Relaxed structures from a DFT study of gaseous ZrCl3(NHMe); name: trichloro(methylamido)zirconium

They can include metastable forms and fragments. An ion may have rearranged or come apart. Learned potentials proposed many of the starting structures.

The neutral form of ZrCl3(NHMe) (1 C, 3 Cl, 4 H, 1 N and 1 Zr atoms, singlet), relaxed in ωB97X-D3(BJ):
10
pbc="F F F"
Zr 0.871 1.154 -0.273
Cl 0.364 3.208 -1.259
Cl 1.613 1.356 1.943
Cl 2.45 -0.084 -1.487
C -0.725 -1.25 0.346
N -0.795 0.093 -0.228
H 0.3 -1.461 0.674
H -0.991 -2.016 -0.388
H -1.369 -1.347 1.224
H -1.718 0.347 -0.552

The cation of ZrCl3(NHMe) (1 C, 3 Cl, 4 H, 1 N and 1 Zr atoms, charge +1, doublet), relaxed in ωB97X-D3(BJ):
10
pbc="F F F"
Zr 1.071 1.295 -0.291
Cl 0.367 3.236 -1.257
Cl 1.681 1.442 1.902
Cl 2.456 0.005 -1.565
C -0.762 -1.305 0.38
N -0.747 0.008 -0.181
H 0.211 -1.589 0.778
H -1.081 -2.021 -0.395
H -1.533 -1.359 1.164
H -1.664 0.288 -0.535

The anion of ZrCl3(NHMe) (1 C, 3 Cl, 4 H, 1 N and 1 Zr atoms, charge -1, doublet), relaxed in ωB97X-D3(BJ):
10
pbc="F F F"
Zr 0.828 1.187 -0.307
Cl 0.992 3.456 -1.216
Cl 1.243 1.527 2.092
Cl 2.165 -0.141 -1.887
C -0.694 -1.289 0.38
N -0.858 0.028 -0.212
H 0.353 -1.432 0.679
H -0.927 -2.107 -0.317
H -1.294 -1.429 1.292
H -1.808 0.2 -0.504

The neutral form of ZrCl2(NHMe) (1 C, 2 Cl, 4 H, 1 N and 1 Zr atoms, doublet), relaxed in ωB97X-D3(BJ):
9
pbc="F F F"
Zr -1.274 -0.029 1.136
Cl -2.337 -1.744 2.352
Cl -1.761 2.28 1.157
C 1.012 0.243 -0.938
N 0.207 -0.612 -0.068
H 0.694 1.283 -0.831
H 0.897 -0.031 -1.991
H 2.075 0.195 -0.679
H 0.487 -1.584 -0.138

The cation of ZrCl2(NHMe) (1 C, 2 Cl, 4 H, 1 N and 1 Zr atoms, charge +1, singlet), relaxed in ωB97X-D3(BJ):
9
pbc="F F F"
Zr -1.647 -0.203 0.531
Cl -2.214 -1.699 2.152
Cl -1.867 2.029 0.954
C 1.082 0.32 -0.772
N 0.13 -0.602 -0.122
H 0.608 1.288 -0.942
H 1.398 -0.09 -1.732
H 1.955 0.468 -0.134
H 0.555 -1.51 0.065

The anion of ZrCl2(NHMe) (1 C, 2 Cl, 4 H, 1 N and 1 Zr atoms, charge -1, singlet), relaxed in ωB97X-D3(BJ):
9
pbc="F F F"
Zr -0.949 0.056 1.547
Cl -2.836 -1.45 1.717
Cl -0.74 2.08 2.855
C 0.725 0.015 -1.37
N 0.307 -0.178 -0.003
H -0.027 0.604 -1.898
H 0.839 -0.935 -1.914
H 1.68 0.557 -1.447
H 1 -0.749 0.515
